Relaxed structures: Fm-3m Ni(111) on F-43m BP(110)

11 cells of Ni(111) on 4 of BP(110), with [2-31] along [1-10]; the film is strained by +3.8% and −2.6% in the plane and −0.7% along its normal. The learned potential PET-MAD placed the film on the substrate, for up to three pairs of terminations. DFT then relaxed up to 6 Å on each side of the interface, with the rest of the substrate held and the rest of the film rigid, and the same atoms of each slab alone.

The interface (B56Ni66P56), relaxed in r2SCAN+rVV10:
178
Lattice="6.4021 0 0 0 9.0539 0 0 0 46.08" pbc="T T F"
P 0.001 1.087 6.71
P 3.201 1.087 6.71
P 0.001 5.614 6.71
P 3.201 5.614 6.71
B 1.602 2.029 7.181
B 4.803 2.029 7.181
B 1.602 6.556 7.181
B 4.803 6.556 7.181
B 0 0.004 8.429
B 3.201 0.004 8.429
B 0 4.531 8.429
B 3.201 4.531 8.429
P 1.601 3.427 8.451
P 4.802 3.427 8.451
P 1.601 7.954 8.451
P 4.802 7.954 8.451
P 0.001 1.128 10.049
P 3.202 1.128 10.049
P 0.001 5.655 10.049
P 3.202 5.655 10.049
B 1.602 2.262 10.062
B 4.803 2.262 10.062
B 1.602 6.789 10.062
B 4.803 6.789 10.062
B 0 0 11.655
B 3.201 0 11.655
P 1.601 3.395 11.655
P 4.802 3.395 11.655
B 0 4.527 11.655
B 3.201 4.527 11.655
P 1.601 7.922 11.655
P 4.802 7.922 11.655
P 0 1.132 13.256
P 3.201 1.132 13.256
B 1.601 2.264 13.256
B 4.802 2.264 13.256
P 0 5.659 13.256
P 3.201 5.659 13.256
B 1.601 6.79 13.256
B 4.802 6.79 13.256
B 0 0 14.856
B 3.201 0 14.856
P 1.601 3.395 14.856
P 4.802 3.395 14.856
B 0 4.527 14.856
B 3.201 4.527 14.856
P 1.601 7.922 14.856
P 4.802 7.922 14.856
P 0 1.132 16.457
P 3.201 1.132 16.457
B 1.601 2.264 16.457
B 4.802 2.264 16.457
P 0 5.659 16.457
P 3.201 5.659 16.457
B 1.601 6.79 16.457
B 4.802 6.79 16.457
B 0 0 18.057
B 3.201 0 18.057
P 1.601 3.395 18.057
P 4.802 3.395 18.057
B 0 4.527 18.057
B 3.201 4.527 18.057
P 1.601 7.922 18.057
P 4.802 7.922 18.057
P 0 1.132 19.658
P 3.201 1.132 19.658
B 1.601 2.264 19.658
B 4.802 2.264 19.658
P 0 5.659 19.658
P 3.201 5.659 19.658
B 1.601 6.79 19.658
B 4.802 6.79 19.658
B 0 0 21.258
B 3.201 0 21.258
P 1.601 3.395 21.258
P 4.802 3.395 21.258
B 0 4.527 21.258
B 3.201 4.527 21.258
P 1.601 7.922 21.258
P 4.802 7.922 21.258
P 3.2 1.136 22.862
P 6.401 1.134 22.862
B 1.599 2.262 22.851
B 4.8 2.263 22.856
P 3.198 5.656 22.861
P 6.4 5.656 22.851
B 1.599 6.79 22.855
B 4.799 6.788 22.852
B 6.399 4.519 24.442
P 1.605 7.935 24.448
P 4.797 7.94 24.437
B 3.199 0.005 24.464
B 6.398 0.004 24.467
P 1.594 3.379 24.456
P 4.792 3.388 24.46
B 3.195 4.516 24.461
B 1.581 2.211 26.04
B 4.77 2.233 26.048
P 0.011 5.704 26.001
B 1.62 6.787 26.019
B 4.809 6.786 25.991
P 3.177 1.107 26.104
P 6.364 1.116 26.098
P 3.223 5.671 26.055
P 1.616 3.463 27.522
B 0.023 4.523 27.47
P 4.884 3.404 27.613
B 3.201 4.556 27.629
P 4.729 7.814 27.645
P 1.513 7.898 27.627
B 3.185 9.039 27.697
B 6.343 9.028 27.688
Ni 2.189 5.506 29.347
Ni 4.509 6.351 29.343
Ni 0.994 0.616 29.409
Ni 3.302 1.371 29.367
Ni 5.626 2.24 29.404
Ni 0.421 7.109 29.417
Ni 2.771 7.985 29.44
Ni 3.868 3.875 29.487
Ni 6.246 4.711 29.456
Ni 5.124 8.906 29.471
Ni 1.555 2.979 29.566
Ni 2.387 0.332 31.42
Ni 4.692 1.148 31.437
Ni 5.299 3.608 31.445
Ni 3.545 5.275 31.401
Ni 5.87 6.083 31.429
Ni 1.792 6.899 31.417
Ni 4.135 7.718 31.429
Ni 0.062 8.547 31.442
Ni 0.604 1.934 31.459
Ni 2.967 2.782 31.476
Ni 1.229 4.45 31.452
Ni 3.771 0.049 33.421
Ni 6.089 0.872 33.433
Ni 2.026 1.699 33.428
Ni 4.356 2.523 33.436
Ni 0.281 3.349 33.421
Ni 2.612 4.177 33.431
Ni 4.932 4.997 33.413
Ni 0.864 5.824 33.425
Ni 3.189 6.641 33.413
Ni 5.521 7.466 33.421
Ni 1.446 8.291 33.417
Ni 1.109 0.625 35.417
Ni 3.437 1.448 35.417
Ni 5.765 2.271 35.417
Ni 1.691 3.094 35.417
Ni 4.019 3.917 35.417
Ni 6.347 4.74 35.417
Ni 2.273 5.563 35.417
Ni 4.601 6.386 35.417
Ni 0.527 7.209 35.417
Ni 2.855 8.033 35.417
Ni 5.183 8.855 35.417
Ni 2.467 0.35 37.406
Ni 4.795 1.173 37.406
Ni 0.721 1.996 37.406
Ni 3.049 2.82 37.406
Ni 5.377 3.643 37.406
Ni 1.303 4.466 37.406
Ni 3.631 5.289 37.406
Ni 5.959 6.112 37.406
Ni 1.885 6.935 37.406
Ni 4.213 7.758 37.406
Ni 0.139 8.581 37.406
Ni 3.825 0.076 39.395
Ni 6.153 0.899 39.395
Ni 2.079 1.722 39.395
Ni 4.407 2.545 39.395
Ni 0.333 3.368 39.395
Ni 2.661 4.191 39.395
Ni 4.989 5.014 39.395
Ni 0.915 5.838 39.395
Ni 3.243 6.661 39.395
Ni 5.571 7.484 39.395
Ni 1.497 8.307 39.395

The strained slab of Fm-3m Ni(111) alone (Ni66), relaxed in r2SCAN+rVV10:
66
Lattice="6.4021 0 0 0 9.0539 0 0 0 23.04" pbc="T T F"
Ni 0.971 0.578 6.548
Ni 3.299 1.401 6.548
Ni 5.627 2.224 6.548
Ni 1.553 3.047 6.548
Ni 3.881 3.87 6.548
Ni 6.209 4.694 6.548
Ni 2.135 5.517 6.548
Ni 4.463 6.34 6.548
Ni 0.389 7.163 6.548
Ni 2.717 7.986 6.548
Ni 5.045 8.809 6.548
Ni 2.349 0.307 8.521
Ni 4.677 1.13 8.521
Ni 0.603 1.953 8.521
Ni 2.931 2.776 8.521
Ni 5.259 3.599 8.521
Ni 1.185 4.422 8.521
Ni 3.513 5.245 8.521
Ni 5.841 6.068 8.521
Ni 1.767 6.891 8.521
Ni 4.095 7.714 8.521
Ni 0.021 8.537 8.521
Ni 3.726 0.042 10.513
Ni 6.054 0.865 10.513
Ni 1.98 1.688 10.513
Ni 4.308 2.511 10.513
Ni 0.234 3.335 10.513
Ni 2.562 4.158 10.513
Ni 4.89 4.981 10.513
Ni 0.816 5.804 10.513
Ni 3.144 6.627 10.513
Ni 5.472 7.45 10.513
Ni 1.398 8.273 10.513
Ni 1.022 0.594 12.515
Ni 3.35 1.417 12.515
Ni 5.678 2.24 12.515
Ni 1.604 3.063 12.515
Ni 3.932 3.886 12.515
Ni 6.26 4.71 12.515
Ni 2.186 5.533 12.515
Ni 4.514 6.356 12.515
Ni 0.44 7.179 12.515
Ni 2.768 8.002 12.515
Ni 5.096 8.825 12.515
Ni 2.38 0.32 14.504
Ni 4.708 1.143 14.504
Ni 0.634 1.966 14.504
Ni 2.962 2.789 14.504
Ni 5.29 3.612 14.504
Ni 1.216 4.435 14.504
Ni 3.544 5.258 14.504
Ni 5.872 6.081 14.504
Ni 1.798 6.904 14.504
Ni 4.126 7.728 14.504
Ni 0.052 8.551 14.504
Ni 3.738 0.045 16.493
Ni 6.066 0.869 16.493
Ni 1.992 1.692 16.493
Ni 4.32 2.515 16.493
Ni 0.246 3.338 16.493
Ni 2.574 4.161 16.493
Ni 4.902 4.984 16.493
Ni 0.828 5.807 16.493
Ni 3.156 6.63 16.493
Ni 5.484 7.453 16.493
Ni 1.41 8.276 16.493
